Relaxed surfaces of Mg2RhZn3 (R-3m)

Miller indices refer to the conventional cell with roughly a = 5.1 Å, c = 12.9 Å. A slab's termination, or an adsorbate's site, needn't be the most stable one. Unless it was free, the lattice is the bulk crystal's, which may come from another functional.

A (21-31) slab with H added as an adsorbate (1 H, 48 Mg, 24 Rh and 72 Zn atoms), relaxed in RPBE with the first 74 atoms held:
145
Lattice="10.526 0 0 0.5899 22.7066 0 0 0 24.3969" pbc="T T F"
Zn 4.332 5.091 6.032
Zn 9.595 5.091 6.032
Mg 4.189 9.709 6.424
Mg 9.452 9.709 6.424
Mg 1.858 21.119 6.38
Mg 7.121 21.119 6.38
Zn 2.728 7.173 6.648
Zn 7.991 7.173 6.648
Zn 5.699 18.531 6.627
Zn 10.962 18.531 6.627
Zn 1.099 1.684 6.747
Zn 6.362 1.684 6.747
Zn 4.056 12.985 6.758
Zn 9.319 12.985 6.758
Rh 5.397 7.22 7.044
Rh 10.66 7.22 7.044
Rh 3.078 18.641 7.016
Rh 8.341 18.641 7.016
Mg 4.265 15.939 7.343
Mg 9.528 15.939 7.343
Zn 1.584 9.305 7.413
Zn 6.847 9.305 7.413
Zn 4.516 20.696 7.384
Zn 9.779 20.696 7.384
Mg 1.467 4.59 7.489
Mg 6.73 4.59 7.489
Mg 3.947 2.673 7.918
Mg 9.211 2.673 7.918
Mg 1.592 13.941 7.893
Mg 6.855 13.941 7.893
Zn 1.668 16.879 8.184
Zn 6.931 16.879 8.184
Zn 2.689 0.103 8.314
Zn 7.952 0.103 8.314
Zn 0.342 11.395 8.337
Zn 5.605 11.395 8.337
Rh 0.039 0.001 8.404
Rh 5.302 0.001 8.404
Rh 2.96 11.319 8.443
Rh 8.223 11.319 8.443
Zn 3.991 5.72 8.536
Zn 9.254 5.72 8.536
Mg 1.939 20.053 9.103
Mg 7.202 20.053 9.103
Mg 4.243 8.686 9.184
Mg 9.506 8.686 9.184
Zn 1.389 2.085 9.334
Zn 6.652 2.085 9.334
Zn 4.318 13.406 9.328
Zn 9.581 13.406 9.328
Mg 4.339 18.183 9.444
Mg 9.602 18.183 9.444
Mg 1.391 6.836 9.578
Mg 6.654 6.836 9.578
Zn 4.492 21.218 10.024
Zn 9.755 21.218 10.024
Zn 1.55 9.812 10.054
Zn 6.813 9.812 10.054
Zn 3.015 15.514 10.073
Rh 5.652 15.521 10.061
Zn 8.278 15.514 10.073
Rh 10.915 15.521 10.061
Rh 2.72 4.183 10.174
Zn 5.35 4.168 10.169
Rh 7.983 4.183 10.174
Zn 10.613 4.168 10.169
Mg 4.037 1.518 10.779
Mg 9.3 1.518 10.779
Mg 1.704 12.859 10.755
Mg 6.967 12.859 10.755
Zn 1.746 17.634 10.79
Zn 7.009 17.634 10.79
Zn 4.107 6.247 11.107
Zn 9.37 6.247 11.107
Mg 4.149 11.019 11.142
Mg 9.413 11.021 11.142
Mg 1.818 22.361 11.118
Mg 7.08 22.363 11.117
Rh 3.135 19.7 11.723
Zn 5.768 19.715 11.726
Rh 8.396 19.702 11.725
Zn 11.031 19.715 11.728
Zn 2.837 8.362 11.825
Rh 5.464 8.356 11.834
Zn 8.102 8.368 11.823
Rh 10.732 8.36 11.831
Zn 4.304 14.066 11.84
Zn 9.567 14.067 11.84
Zn 1.367 2.653 11.852
Zn 6.626 2.664 11.87
Mg 4.463 17.047 12.318
Mg 9.727 17.044 12.316
Mg 6.779 5.705 12.443
Mg 1.51 5.705 12.45
Zn 1.537 10.473 12.569
Zn 6.794 10.474 12.566
Zn 4.467 21.798 12.564
Zn 9.73 21.8 12.559
Mg 1.611 15.193 12.709
Mg 6.873 15.193 12.711
Mg 3.923 3.825 12.789
Mg 9.176 3.833 12.782
Zn 1.867 18.159 13.357
Zn 7.128 18.158 13.358
Rh 5.212 1.197 13.515
Rh 10.488 1.176 13.508
Rh 2.89 12.563 13.451
Rh 8.152 12.566 13.452
Zn 2.569 1.076 13.584
Zn 7.83 1.064 13.581
Zn 5.504 12.477 13.562
Zn 10.77 12.48 13.556
Zn 4.149 6.961 13.707
Zn 9.459 7.014 13.709
Mg 4.261 9.917 13.996
Mg 9.518 9.932 13.997
Mg 1.909 21.201 13.976
Mg 7.17 21.201 13.977
Zn 1.297 3.221 14.424
Mg 4.387 19.297 14.407
Mg 9.651 19.29 14.403
Zn 6.621 3.191 14.51
Mg 1.597 7.944 14.542
Mg 6.847 7.954 14.527
Zn 4.27 14.578 14.476
Zn 9.532 14.576 14.479
Rh 0.458 16.66 14.848
Rh 8.069 5.238 14.878
Rh 5.72 16.663 14.85
Rh 2.832 5.139 14.998
Zn 1.811 10.893 15.136
Zn 7.066 10.891 15.131
Zn 10.019 22.182 15.145
Zn 3.128 16.709 15.249
Zn 4.762 22.197 15.151
Zn 0.168 5.383 15.284
Zn 5.482 5.387 15.255
Zn 8.39 16.707 15.251
Mg 4.04 2.743 15.512
Mg 9.256 2.76 15.513
Mg 1.662 14.173 15.469
Mg 6.924 14.172 15.471
Zn 1.518 18.791 15.859
Zn 6.784 18.792 15.86
H 2.828 4.184 16.364

A (21-31) slab with H added as an adsorbate (1 H, 48 Mg, 24 Rh and 72 Zn atoms), relaxed in RPBE with the first 74 atoms held:
145
Lattice="10.526 0 0 0.5899 22.7066 0 0 0 24.3969" pbc="T T F"
Zn 4.332 5.091 6.032
Zn 9.595 5.091 6.032
Mg 4.189 9.709 6.424
Mg 9.452 9.709 6.424
Mg 1.858 21.119 6.38
Mg 7.121 21.119 6.38
Zn 2.728 7.173 6.648
Zn 7.991 7.173 6.648
Zn 5.699 18.531 6.627
Zn 10.962 18.531 6.627
Zn 1.099 1.684 6.747
Zn 6.362 1.684 6.747
Zn 4.056 12.985 6.758
Zn 9.319 12.985 6.758
Rh 5.397 7.22 7.044
Rh 10.66 7.22 7.044
Rh 3.078 18.641 7.016
Rh 8.341 18.641 7.016
Mg 4.265 15.939 7.343
Mg 9.528 15.939 7.343
Zn 1.584 9.305 7.413
Zn 6.847 9.305 7.413
Zn 4.516 20.696 7.384
Zn 9.779 20.696 7.384
Mg 1.467 4.59 7.489
Mg 6.73 4.59 7.489
Mg 3.947 2.673 7.918
Mg 9.211 2.673 7.918
Mg 1.592 13.941 7.893
Mg 6.855 13.941 7.893
Zn 1.668 16.879 8.184
Zn 6.931 16.879 8.184
Zn 2.689 0.103 8.314
Zn 7.952 0.103 8.314
Zn 0.342 11.395 8.337
Zn 5.605 11.395 8.337
Rh 0.039 0.001 8.404
Rh 5.302 0.001 8.404
Rh 2.96 11.319 8.443
Rh 8.223 11.319 8.443
Zn 3.991 5.72 8.536
Zn 9.254 5.72 8.536
Mg 1.939 20.053 9.103
Mg 7.202 20.053 9.103
Mg 4.243 8.686 9.184
Mg 9.506 8.686 9.184
Zn 1.389 2.085 9.334
Zn 6.652 2.085 9.334
Zn 4.318 13.406 9.328
Zn 9.581 13.406 9.328
Mg 4.339 18.183 9.444
Mg 9.602 18.183 9.444
Mg 1.391 6.836 9.578
Mg 6.654 6.836 9.578
Zn 4.492 21.218 10.024
Zn 9.755 21.218 10.024
Zn 1.55 9.812 10.054
Zn 6.813 9.812 10.054
Zn 3.015 15.514 10.073
Rh 5.652 15.521 10.061
Zn 8.278 15.514 10.073
Rh 10.915 15.521 10.061
Rh 2.72 4.183 10.174
Zn 5.35 4.168 10.169
Rh 7.983 4.183 10.174
Zn 10.613 4.168 10.169
Mg 4.037 1.518 10.779
Mg 9.3 1.518 10.779
Mg 1.704 12.859 10.755
Mg 6.967 12.859 10.755
Zn 1.746 17.634 10.79
Zn 7.009 17.634 10.79
Zn 4.107 6.247 11.107
Zn 9.37 6.247 11.107
Mg 4.149 11.018 11.138
Mg 9.414 11.02 11.139
Mg 1.816 22.36 11.119
Mg 7.081 22.362 11.115
Rh 3.136 19.697 11.721
Zn 5.767 19.713 11.725
Rh 8.395 19.699 11.722
Zn 11.031 19.715 11.727
Zn 2.834 8.361 11.826
Rh 5.462 8.36 11.83
Zn 8.098 8.363 11.823
Rh 10.729 8.362 11.829
Zn 4.304 14.065 11.841
Zn 9.567 14.066 11.841
Zn 1.362 2.669 11.87
Zn 6.628 2.665 11.871
Mg 4.463 17.045 12.317
Mg 9.727 17.044 12.316
Mg 1.507 5.705 12.44
Mg 6.776 5.706 12.451
Zn 1.538 10.474 12.567
Zn 6.797 10.472 12.567
Zn 4.472 21.796 12.562
Zn 9.723 21.796 12.558
Mg 1.612 15.193 12.71
Mg 6.873 15.192 12.711
Mg 3.925 3.826 12.791
Mg 9.183 3.833 12.782
Zn 1.867 18.158 13.356
Zn 7.129 18.158 13.358
Rh 5.222 1.195 13.514
Rh 10.491 1.164 13.491
Rh 2.894 12.56 13.455
Rh 8.156 12.562 13.453
Zn 2.573 1.068 13.566
Zn 7.839 1.071 13.584
Zn 5.511 12.48 13.56
Zn 10.774 12.48 13.557
Zn 4.176 6.967 13.705
Zn 9.463 7.001 13.701
Mg 4.263 9.921 13.987
Mg 9.526 9.932 13.988
Mg 1.909 21.202 13.972
Mg 7.171 21.204 13.975
Mg 4.389 19.294 14.403
Mg 9.65 19.29 14.401
Zn 1.336 3.177 14.497
Zn 6.616 3.195 14.517
Zn 4.274 14.576 14.479
Zn 9.535 14.574 14.48
Mg 1.598 7.927 14.554
Mg 6.862 7.942 14.552
Rh 0.458 16.66 14.848
Rh 8.055 5.244 14.87
Rh 5.72 16.664 14.851
Rh 2.852 5.16 14.983
Zn 1.816 10.887 15.135
Zn 7.073 10.886 15.132
Zn 4.76 22.192 15.147
Zn 10.024 22.187 15.142
Zn 0.188 5.347 15.224
Zn 3.128 16.709 15.247
Zn 5.495 5.404 15.299
Zn 8.39 16.706 15.25
Mg 4.008 2.712 15.502
Mg 9.27 2.773 15.503
Mg 1.666 14.172 15.47
Mg 6.927 14.173 15.472
Zn 1.518 18.791 15.859
Zn 6.786 18.794 15.859
H 3.887 4.717 16.258

A (11-23) slab (16 Mg, 8 Rh and 24 Zn atoms), relaxed in RPBE:
48
Lattice="5.263 0 0 -0.1966 17.1553 0 0 0 23.2142" pbc="T T F"
Zn 1.361 15.113 7.25
Zn 1.432 0.319 8.08
Zn 5.099 13.2 8.104
Mg 4.075 2.152 8.167
Zn 2.656 4.88 8.243
Mg 1.344 10.589 8.192
Zn 3.789 8.634 8.287
Rh 2.436 13.205 8.512
Mg 3.774 15.951 8.483
Rh 5.196 4.74 8.612
Mg 1.118 7.341 8.661
Zn 1.399 2.728 9.229
Zn 3.911 11.197 9.274
Zn 0.149 0.706 10.329
Mg 1.309 15.132 10.261
Rh 2.771 0.791 10.392
Mg 3.987 6.557 10.377
Rh -0.007 9.301 10.491
Zn 2.618 9.308 10.511
Zn 3.965 13.56 10.497
Zn 1.371 4.989 10.641
Mg 3.946 3.553 10.823
Mg 1.227 12.096 10.798
Zn 3.909 15.952 11.508
Zn 1.354 7.363 11.706
Mg 1.513 2.606 12.391
Mg 4.036 11.219 12.417
Zn 4.089 1.17 12.573
Zn 1.298 9.754 12.717
Rh 0.007 14.013 12.723
Zn 2.645 14.007 12.703
Rh 2.688 5.368 12.822
Mg 1.276 16.757 12.837
Zn 0.047 5.454 12.885
Mg 3.954 8.182 12.953
Zn 1.352 12.118 13.94
Zn 4.06 3.431 13.985
Rh 0.263 1.419 14.603
Mg 4.145 15.973 14.554
Mg 1.489 7.364 14.732
Rh 2.827 10.11 14.702
Zn 1.474 14.68 14.927
Zn 2.804 1.279 14.971
Mg 1.385 4.008 15.047
Mg 3.919 12.725 15.022
Zn 4.028 5.84 15.134
Zn 0.164 10.115 15.111
Zn 3.902 8.201 15.964

A (11-23) slab with H added as an adsorbate (1 H, 32 Mg, 16 Rh and 48 Zn atoms), relaxed in RPBE with the first 50 atoms held:
97
Lattice="10.526 0 0 -0.1966 17.1553 0 0 0 23.2142" pbc="T T F"
Zn 1.361 15.113 6
Zn 6.624 15.113 6
Zn 1.432 0.319 6.83
Zn 6.695 0.319 6.83
Mg 4.075 2.152 6.917
Mg 9.338 2.152 6.917
Mg 1.344 10.589 6.942
Mg 6.607 10.589 6.942
Zn 5.099 13.2 6.854
Zn 10.362 13.2 6.854
Zn 2.656 4.88 6.993
Zn 7.919 4.88 6.993
Zn 3.789 8.634 7.037
Zn 9.052 8.634 7.037
Mg 3.774 15.951 7.233
Mg 9.037 15.951 7.233
Rh 2.436 13.205 7.262
Rh 7.699 13.205 7.262
Rh 5.196 4.74 7.362
Rh 10.459 4.74 7.362
Mg 1.118 7.341 7.411
Mg 6.381 7.341 7.411
Zn 1.399 2.728 7.979
Zn 6.662 2.728 7.979
Zn 3.911 11.197 8.024
Zn 9.174 11.197 8.024
Mg 1.309 15.132 9.011
Mg 6.572 15.132 9.011
Zn 0.149 0.706 9.079
Zn 5.412 0.706 9.079
Rh 2.771 0.791 9.142
Rh 8.035 0.791 9.142
Mg 3.987 6.557 9.127
Mg 9.25 6.557 9.127
Rh -0.007 9.301 9.241
Rh 5.256 9.301 9.241
Zn 3.965 13.56 9.247
Zn 9.228 13.56 9.247
Zn 2.618 9.308 9.261
Zn 7.881 9.308 9.261
Zn 1.371 4.989 9.391
Zn 6.634 4.989 9.391
Mg 1.227 12.096 9.548
Mg 6.49 12.096 9.548
Mg 3.946 3.553 9.573
Mg 9.209 3.553 9.573
Zn 3.909 15.952 10.258
Zn 9.172 15.952 10.258
Zn 1.354 7.363 10.456
Zn 6.617 7.363 10.456
Mg 1.504 2.609 11.136
Mg 6.765 2.602 11.142
Mg 4.046 11.215 11.163
Mg 9.303 11.218 11.172
Zn 4.065 1.169 11.332
Zn 9.342 1.184 11.31
Zn 1.297 9.741 11.468
Zn 6.567 9.76 11.468
Rh 0.013 14.034 11.5
Zn 2.653 14.012 11.451
Rh 5.278 14.016 11.481
Zn 7.917 14.022 11.463
Rh 2.688 5.38 11.571
Rh 7.946 5.375 11.564
Zn 0.044 5.461 11.63
Zn 5.307 5.451 11.635
Mg 1.263 16.744 11.588
Mg 6.531 16.759 11.59
Mg 3.955 8.177 11.702
Mg 9.209 8.176 11.705
Zn 4.036 3.432 12.74
Zn 9.325 3.429 12.687
Zn 1.359 12.089 12.654
Zn 6.624 12.123 12.697
Mg 4.154 15.964 13.321
Rh 0.231 1.375 13.386
Rh 5.481 1.413 13.365
Rh 2.834 10.098 13.45
Mg 9.46 16.003 13.39
Mg 1.491 7.356 13.486
Mg 6.752 7.359 13.485
Rh 8.097 10.108 13.455
Zn 8.021 1.284 13.718
Zn 1.506 14.56 13.702
Zn 6.76 14.693 13.689
Zn 2.771 1.283 13.762
Mg 1.355 4.007 13.793
Mg 6.64 4.006 13.789
Mg 3.93 12.71 13.769
Mg 9.196 12.73 13.776
Zn 4.033 5.831 13.89
Zn 9.282 5.82 13.881
Zn 0.172 10.108 13.865
Zn 5.438 10.111 13.863
H 0.688 0.147 14.392
Zn 3.909 8.194 14.713
Zn 9.172 8.188 14.705

A (11-23) slab with H added as an adsorbate (1 H, 32 Mg, 16 Rh and 48 Zn atoms), relaxed in RPBE with the first 50 atoms held:
97
Lattice="10.526 0 0 -0.1966 17.1553 0 0 0 23.2142" pbc="T T F"
Zn 1.361 15.113 6
Zn 6.624 15.113 6
Zn 1.432 0.319 6.83
Zn 6.695 0.319 6.83
Mg 4.075 2.152 6.917
Mg 9.338 2.152 6.917
Mg 1.344 10.589 6.942
Mg 6.607 10.589 6.942
Zn 5.099 13.2 6.854
Zn 10.362 13.2 6.854
Zn 2.656 4.88 6.993
Zn 7.919 4.88 6.993
Zn 3.789 8.634 7.037
Zn 9.052 8.634 7.037
Mg 3.774 15.951 7.233
Mg 9.037 15.951 7.233
Rh 2.436 13.205 7.262
Rh 7.699 13.205 7.262
Rh 5.196 4.74 7.362
Rh 10.459 4.74 7.362
Mg 1.118 7.341 7.411
Mg 6.381 7.341 7.411
Zn 1.399 2.728 7.979
Zn 6.662 2.728 7.979
Zn 3.911 11.197 8.024
Zn 9.174 11.197 8.024
Mg 1.309 15.132 9.011
Mg 6.572 15.132 9.011
Zn 0.149 0.706 9.079
Zn 5.412 0.706 9.079
Rh 2.771 0.791 9.142
Rh 8.035 0.791 9.142
Mg 3.987 6.557 9.127
Mg 9.25 6.557 9.127
Rh -0.007 9.301 9.241
Rh 5.256 9.301 9.241
Zn 3.965 13.56 9.247
Zn 9.228 13.56 9.247
Zn 2.618 9.308 9.261
Zn 7.881 9.308 9.261
Zn 1.371 4.989 9.391
Zn 6.634 4.989 9.391
Mg 1.227 12.096 9.548
Mg 6.49 12.096 9.548
Mg 3.946 3.553 9.573
Mg 9.209 3.553 9.573
Zn 3.909 15.952 10.258
Zn 9.172 15.952 10.258
Zn 1.354 7.363 10.456
Zn 6.617 7.363 10.456
Mg 1.518 2.611 11.132
Mg 6.775 2.597 11.132
Mg 4.038 11.219 11.168
Mg 9.3 11.22 11.168
Zn 4.081 1.172 11.326
Zn 9.368 1.163 11.33
Zn 2.648 14.005 11.45
Zn 1.299 9.752 11.471
Zn 6.562 9.753 11.47
Rh 0.009 14.021 11.485
Rh 5.272 14.016 11.477
Zn 7.91 14.011 11.452
Rh 2.669 5.343 11.598
Zn 5.302 5.446 11.631
Rh 7.947 5.384 11.562
Zn 0.034 5.475 11.631
Mg 1.275 16.766 11.581
Mg 6.544 16.755 11.585
Mg 3.951 8.178 11.707
Mg 9.212 8.183 11.704
Zn 4.053 3.412 12.746
Zn 9.296 3.442 12.691
Zn 1.352 12.114 12.69
Zn 6.616 12.116 12.685
Mg 4.175 15.942 13.326
Mg 9.428 16.003 13.309
Rh 5.513 1.405 13.354
Rh 0.32 1.503 13.388
Mg 1.482 7.36 13.488
Mg 6.741 7.362 13.481
Rh 2.829 10.105 13.457
Rh 8.09 10.114 13.457
Zn 8.068 1.294 13.708
Zn 1.496 14.672 13.675
Zn 6.757 14.669 13.688
Zn 2.854 1.157 13.767
Mg 1.338 4.042 13.796
Mg 6.638 4.011 13.787
Mg 3.919 12.718 13.775
Mg 9.181 12.73 13.772
Zn 4.028 5.827 13.888
Zn 9.274 5.85 13.875
Zn 0.166 10.114 13.865
Zn 5.432 10.115 13.869
H 1.336 1.997 14.674
Zn 3.905 8.193 14.711
Zn 9.156 8.204 14.721

A (10-11) slab with O added as an adsorbate (24 Mg, 1 O, 12 Rh and 36 Zn atoms), relaxed in RPBE with the first 42 atoms held:
73
Lattice="-10.3275 0 0 -5.1638 -9.1724 0 0 0 27.0274" pbc="T T F"
Zn -7.746 -3.272 5.901
Zn -2.582 -3.272 5.901
Mg -10.328 -4.625 6.745
Mg -5.164 -4.625 6.745
Mg -7.746 -0.098 6.735
Mg -2.582 -0.098 6.735
Zn -14.221 -6.937 7.877
Zn -11.598 -6.937 7.877
Zn -9.057 -6.937 7.877
Zn -6.434 -6.937 7.877
Rh -12.909 -4.614 8.028
Rh -7.746 -4.614 8.028
Zn -9.038 -2.278 8.035
Zn -6.453 -2.278 8.035
Zn -3.874 -2.278 8.035
Zn -1.289 -2.278 8.035
Rh -10.328 -9.171 8.136
Rh -5.164 -9.171 8.136
Mg -12.909 -9.117 9.694
Mg -7.746 -9.117 9.694
Mg -10.328 -4.55 9.686
Mg -5.164 -4.55 9.686
Zn -12.909 -6.212 10.093
Zn -7.746 -6.212 10.093
Zn -10.328 -1.57 10.175
Zn -5.164 -1.57 10.175
Mg -10.328 -7.767 10.694
Mg -5.164 -7.767 10.694
Mg -7.746 -3.177 10.71
Mg -2.582 -3.177 10.71
Zn -11.625 -5.432 12.233
Zn -9.031 -5.432 12.233
Zn -6.461 -5.432 12.233
Zn -3.867 -5.432 12.233
Rh -12.909 -7.719 12.264
Rh -7.746 -7.719 12.264
Rh -10.328 -3.133 12.264
Rh -5.164 -3.133 12.264
Zn -9.031 -0.834 12.294
Zn -6.461 -0.834 12.294
Zn -3.867 -0.834 12.294
Zn -1.297 -0.834 12.294
Mg -10.333 -7.672 13.825
Mg -5.155 -7.672 13.824
Mg -7.745 -3.076 13.825
Mg -2.581 -3.079 13.807
Zn -10.305 -4.686 14.339
Zn -5.187 -4.689 14.338
Zn -7.743 -0.047 14.439
Zn -2.581 -0.1 14.458
Mg -7.746 -6.348 14.827
Mg -10.324 -1.707 14.848
Mg -5.165 -1.708 14.846
Mg -12.906 -6.327 14.955
Rh -10.292 -6.275 16.334
Rh -5.188 -6.275 16.34
Zn -11.613 -3.993 16.442
Zn -3.876 -3.983 16.432
Zn -9.031 -3.99 16.504
Zn -6.454 -3.989 16.504
Rh -7.742 -1.637 16.499
Rh -2.578 -1.7 16.565
Zn -14.217 -8.478 16.665
Zn -11.6 -8.47 16.67
Zn -9.051 -8.525 16.655
Zn -6.436 -8.525 16.653
Mg -7.736 -6.183 17.767
Mg -10.379 -1.637 17.779
Mg -5.107 -1.634 17.779
Mg -12.968 -6.13 18.066
Zn -7.745 -2.935 18.62
Zn -2.579 -3.122 18.671
O -12.914 -4.787 19.407

A (10-11) slab with O added as an adsorbate (24 Mg, 1 O, 12 Rh and 36 Zn atoms), relaxed in RPBE with the first 42 atoms held:
73
Lattice="-10.3275 0 0 -5.1638 -9.1724 0 0 0 27.0274" pbc="T T F"
Zn -7.746 -3.272 5.901
Zn -2.582 -3.272 5.901
Mg -10.328 -4.625 6.745
Mg -5.164 -4.625 6.745
Mg -7.746 -0.098 6.735
Mg -2.582 -0.098 6.735
Zn -14.221 -6.937 7.877
Zn -11.598 -6.937 7.877
Zn -9.057 -6.937 7.877
Zn -6.434 -6.937 7.877
Rh -12.909 -4.614 8.028
Rh -7.746 -4.614 8.028
Zn -9.038 -2.278 8.035
Zn -6.453 -2.278 8.035
Zn -3.874 -2.278 8.035
Zn -1.289 -2.278 8.035
Rh -10.328 -9.171 8.136
Rh -5.164 -9.171 8.136
Mg -12.909 -9.117 9.694
Mg -7.746 -9.117 9.694
Mg -10.328 -4.55 9.686
Mg -5.164 -4.55 9.686
Zn -12.909 -6.212 10.093
Zn -7.746 -6.212 10.093
Zn -10.328 -1.57 10.175
Zn -5.164 -1.57 10.175
Mg -10.328 -7.767 10.694
Mg -5.164 -7.767 10.694
Mg -7.746 -3.177 10.71
Mg -2.582 -3.177 10.71
Zn -11.625 -5.432 12.233
Zn -9.031 -5.432 12.233
Zn -6.461 -5.432 12.233
Zn -3.867 -5.432 12.233
Rh -12.909 -7.719 12.264
Rh -7.746 -7.719 12.264
Rh -10.328 -3.133 12.264
Rh -5.164 -3.133 12.264
Zn -9.031 -0.834 12.294
Zn -6.461 -0.834 12.294
Zn -3.867 -0.834 12.294
Zn -1.297 -0.834 12.294
Mg -10.328 -7.658 13.818
Mg -5.164 -7.679 13.822
Mg -7.752 -3.07 13.821
Mg -2.576 -3.07 13.821
Zn -5.164 -4.696 14.321
Zn -10.328 -4.631 14.411
Zn -7.757 -0.089 14.437
Zn -2.57 -0.089 14.437
Mg -12.909 -6.319 14.814
Mg -7.746 -6.319 14.814
Mg -10.328 -1.71 14.877
Mg -5.164 -1.711 14.921
Rh -5.164 -6.273 16.35
Rh -10.328 -6.179 16.415
Zn -6.48 -3.982 16.37
Zn -3.847 -3.982 16.37
Zn -11.615 -8.409 16.537
Zn -9.04 -8.409 16.537
Rh -7.752 -1.661 16.527
Rh -2.575 -1.661 16.527
Zn -14.225 -8.519 16.653
Zn -6.43 -8.519 16.653
Zn -11.626 -3.924 16.708
Zn -9.029 -3.924 16.708
Mg -12.969 -6.186 17.745
Mg -7.686 -6.186 17.745
Mg -10.328 -1.604 17.811
Mg -5.164 -1.171 17.885
Zn -6.981 -2.948 18.689
Zn -3.346 -2.948 18.689
O -5.164 -2.475 19.34

A (10-11) slab with O added as an adsorbate (24 Mg, 1 O, 12 Rh and 36 Zn atoms), relaxed in RPBE with the first 42 atoms held:
73
Lattice="-10.3275 0 0 -5.1638 -9.1724 0 0 0 27.0274" pbc="T T F"
Zn -7.746 -3.272 5.901
Zn -2.582 -3.272 5.901
Mg -10.328 -4.625 6.745
Mg -5.164 -4.625 6.745
Mg -7.746 -0.098 6.735
Mg -2.582 -0.098 6.735
Zn -14.221 -6.937 7.877
Zn -11.598 -6.937 7.877
Zn -9.057 -6.937 7.877
Zn -6.434 -6.937 7.877
Rh -12.909 -4.614 8.028
Rh -7.746 -4.614 8.028
Zn -9.038 -2.278 8.035
Zn -6.453 -2.278 8.035
Zn -3.874 -2.278 8.035
Zn -1.289 -2.278 8.035
Rh -10.328 -9.171 8.136
Rh -5.164 -9.171 8.136
Mg -12.909 -9.117 9.694
Mg -7.746 -9.117 9.694
Mg -10.328 -4.55 9.686
Mg -5.164 -4.55 9.686
Zn -12.909 -6.212 10.093
Zn -7.746 -6.212 10.093
Zn -10.328 -1.57 10.175
Zn -5.164 -1.57 10.175
Mg -10.328 -7.767 10.694
Mg -5.164 -7.767 10.694
Mg -7.746 -3.177 10.71
Mg -2.582 -3.177 10.71
Zn -11.625 -5.432 12.233
Zn -9.031 -5.432 12.233
Zn -6.461 -5.432 12.233
Zn -3.867 -5.432 12.233
Rh -12.909 -7.719 12.264
Rh -7.746 -7.719 12.264
Rh -10.328 -3.133 12.264
Rh -5.164 -3.133 12.264
Zn -9.031 -0.834 12.294
Zn -6.461 -0.834 12.294
Zn -3.867 -0.834 12.294
Zn -1.297 -0.834 12.294
Mg -10.314 -7.672 13.827
Mg -5.167 -7.671 13.83
Mg -7.722 -3.079 13.839
Mg -2.592 -3.084 13.801
Zn -10.309 -4.667 14.411
Zn -5.236 -4.686 14.353
Zn -7.742 -0.068 14.438
Zn -2.554 -0.056 14.416
Mg -7.743 -6.318 14.843
Mg -10.321 -1.744 14.779
Mg -12.895 -6.337 14.853
Mg -5.15 -1.716 14.992
Zn -3.838 -3.995 16.342
Rh -10.327 -6.269 16.389
Rh -5.153 -6.283 16.356
Rh -7.747 -1.695 16.431
Rh -2.439 -1.709 16.407
Zn -9.092 -8.54 16.513
Zn -6.384 -8.53 16.648
Zn -6.47 -3.983 16.613
Zn -14.189 -8.534 16.7
Zn -11.603 -8.543 16.672
Zn -11.562 -3.993 16.699
Zn -8.988 -3.98 16.683
Zn -10.223 -1.642 17.469
Mg -7.733 -6.333 17.781
Mg -12.958 -6.16 17.8
Mg -5.505 -1.709 18.105
Zn -2.985 -3.273 18.607
Mg -2.776 -0.449 18.804
O -4.021 -1.82 19.406

A (10-11) slab with O2H added as an adsorbate (1 H, 24 Mg, 2 O, 12 Rh and 36 Zn atoms), relaxed in RPBE with the first 42 atoms held:
75
Lattice="-10.3275 0 0 -5.1638 -9.1724 0 0 0 27.0274" pbc="T T F"
Zn -7.746 -3.272 5.901
Zn -2.582 -3.272 5.901
Mg -10.328 -4.625 6.745
Mg -5.164 -4.625 6.745
Mg -7.746 -0.098 6.735
Mg -2.582 -0.098 6.735
Zn -14.221 -6.937 7.877
Zn -11.598 -6.937 7.877
Zn -9.057 -6.937 7.877
Zn -6.434 -6.937 7.877
Rh -12.909 -4.614 8.028
Rh -7.746 -4.614 8.028
Zn -9.038 -2.278 8.035
Zn -6.453 -2.278 8.035
Zn -3.874 -2.278 8.035
Zn -1.289 -2.278 8.035
Rh -10.328 -9.171 8.136
Rh -5.164 -9.171 8.136
Mg -12.909 -9.117 9.694
Mg -7.746 -9.117 9.694
Mg -10.328 -4.55 9.686
Mg -5.164 -4.55 9.686
Zn -12.909 -6.212 10.093
Zn -7.746 -6.212 10.093
Zn -10.328 -1.57 10.175
Zn -5.164 -1.57 10.175
Mg -10.328 -7.767 10.694
Mg -5.164 -7.767 10.694
Mg -7.746 -3.177 10.71
Mg -2.582 -3.177 10.71
Zn -11.625 -5.432 12.233
Zn -9.031 -5.432 12.233
Zn -6.461 -5.432 12.233
Zn -3.867 -5.432 12.233
Rh -12.909 -7.719 12.264
Rh -7.746 -7.719 12.264
Rh -10.328 -3.133 12.264
Rh -5.164 -3.133 12.264
Zn -9.031 -0.834 12.294
Zn -6.461 -0.834 12.294
Zn -3.867 -0.834 12.294
Zn -1.297 -0.834 12.294
Mg -10.33 -7.667 13.826
Mg -5.16 -7.668 13.825
Mg -7.745 -3.081 13.82
Mg -2.578 -3.081 13.801
Zn -10.308 -4.689 14.342
Zn -5.189 -4.691 14.342
Zn -7.748 -0.046 14.432
Zn -2.578 -0.093 14.459
Mg -7.745 -6.333 14.834
Mg -10.318 -1.71 14.84
Mg -5.171 -1.708 14.837
Mg -12.911 -6.315 14.895
Rh -10.322 -6.257 16.381
Rh -5.166 -6.252 16.387
Zn -11.609 -3.97 16.437
Zn -3.865 -3.972 16.417
Zn -9.036 -3.98 16.502
Zn -6.445 -3.98 16.518
Rh -7.743 -1.634 16.494
Zn -11.592 -8.485 16.641
Rh -2.582 -1.668 16.576
Zn -14.215 -8.471 16.655
Zn -9.049 -8.493 16.657
Zn -6.432 -8.492 16.654
Mg -7.748 -6.161 17.782
Mg -10.346 -1.623 17.772
Mg -5.143 -1.625 17.766
Mg -12.841 -6.161 17.906
Zn -7.754 -2.95 18.62
Zn -2.568 -3.02 18.655
H -4.686 -5.123 19.218
O -2.755 -4.858 19.467
O -4.143 -4.967 20.032
